Relaxed surfaces of Sc3Se2S2 (C2/m)

Miller indices refer to the conventional cell with roughly a = 12.4 Å, b = 3.7 Å, c = 6.6 Å, beta = 99.5°. A slab's termination, or an adsorbate's site, needn't be the most stable one. Unless it was free, the lattice is the bulk crystal's, which may come from another functional.

A (001) slab (4 S, 6 Sc and 4 Se atoms), relaxed in r2SCAN:
14
Lattice="3.7233 0 0 -1.8616 6.172 0 0 0 26.2311" pbc="T T F"
Se 1.862 4.985 7.445
Sc 0 3.448 8.437
S 1.862 1.737 9.109
Sc 0 0.032 9.831
S 0 4.539 10.681
Sc 1.862 2.886 11.533
Se 0 1.115 12.277
Se 1.862 3.975 13.954
Sc 0 2.204 14.698
S 1.862 0.551 15.55
Sc 1.862 5.057 16.4
S 0 3.353 17.122
Sc 1.862 1.641 17.794
Se 0 0.104 18.786

A (31-1) slab (8 S, 12 Sc and 8 Se atoms), relaxed in r2SCAN:
28
Lattice="7.5548 0 0 3.6366 7.4873 0 0 0 22.8823" pbc="T T F"
Se 5.681 5.672 6.996
Se 1.816 1.864 7.364
S 5.809 1.741 7.486
S 9.253 5.676 7.502
Sc 3.825 0.031 7.599
Sc 7.466 3.804 7.664
Sc 3.665 7.347 7.702
Sc 1.835 1.849 10.131
Sc 5.647 1.904 10.111
S 7.532 3.71 10.142
Se 3.728 3.764 10.075
Sc 9.363 5.612 10.131
S 7.522 0.021 10.169
Se 7.399 7.465 10.174
S 1.824 1.892 12.74
Se 5.594 5.624 12.709
S 9.389 5.581 12.713
Se 5.628 1.837 12.807
Sc 3.709 3.697 12.771
Sc 7.521 3.752 12.751
Sc 11.184 7.477 12.752
Sc 1.891 1.797 15.219
Sc 9.328 5.742 15.18
Sc 5.532 5.571 15.284
S 3.548 3.861 15.396
S 3.74 7.413 15.38
Se 7.54 3.737 15.518
Se 7.312 7.417 15.887

A (201) slab (8 S, 12 Sc and 8 Se atoms), relaxed in r2SCAN:
28
Lattice="3.7233 0 0 -1.8616 9.7296 0 0 0 30.3611" pbc="T T F"
Se 1.862 5.099 7.426
Sc 0 6.786 8.192
S 1.862 8.659 8.207
Sc 1.862 0.464 9.15
S 0 2.256 9.502
Sc 1.862 4.076 9.886
Se 0 5.906 10.602
Se 0 9.454 11.581
Sc 0 1.612 12.134
S 1.862 3.398 12.469
Sc 0 5.116 13.162
S 1.862 6.874 13.702
Sc 0 8.658 14.146
Se 0 0.804 14.669
Se 0 4.324 15.692
Sc 1.862 6.2 16.215
S 0 7.983 16.659
Sc 0 0.012 17.199
S 1.862 1.73 17.892
Sc 0 3.516 18.228
Se 1.862 5.403 18.781
Se 1.862 8.952 19.759
Sc 1.862 1.052 20.475
S 0 2.872 20.859
Sc 1.862 4.664 21.211
S 0 6.199 22.154
Sc 1.862 8.071 22.169
Se 1.862 0.029 22.936

A (101) slab (8 S, 12 Sc and 8 Se atoms), relaxed in r2SCAN:
28
Lattice="3.7233 0 0 0 14.9098 0 0 0 23.1227" pbc="T T F"
S 0 11.379 7.226
Se 0 3.671 7.431
S 0 0.01 7.498
Se 0 7.766 7.491
Sc 1.862 1.855 7.694
Sc 1.862 13.106 7.73
Sc 1.862 9.587 7.764
Sc 0 3.784 10.081
Sc 0 7.455 10.117
Sc 0 0.068 10.222
S 1.862 1.92 10.179
S 1.862 5.629 10.291
Se 1.862 9.399 10.334
Se 1.862 13.026 10.257
Se 0 3.748 12.788
S 0 7.517 12.832
Se 0 0.12 12.866
S 0 11.226 12.943
Sc 1.862 13.079 12.901
Sc 1.862 5.691 13.006
Sc 1.862 9.362 13.041
Sc 0 0.04 15.392
Sc 0 3.559 15.358
Sc 0 11.291 15.429
Se 1.862 5.381 15.632
S 1.862 13.137 15.624
Se 1.862 9.476 15.692
S 1.862 1.767 15.896
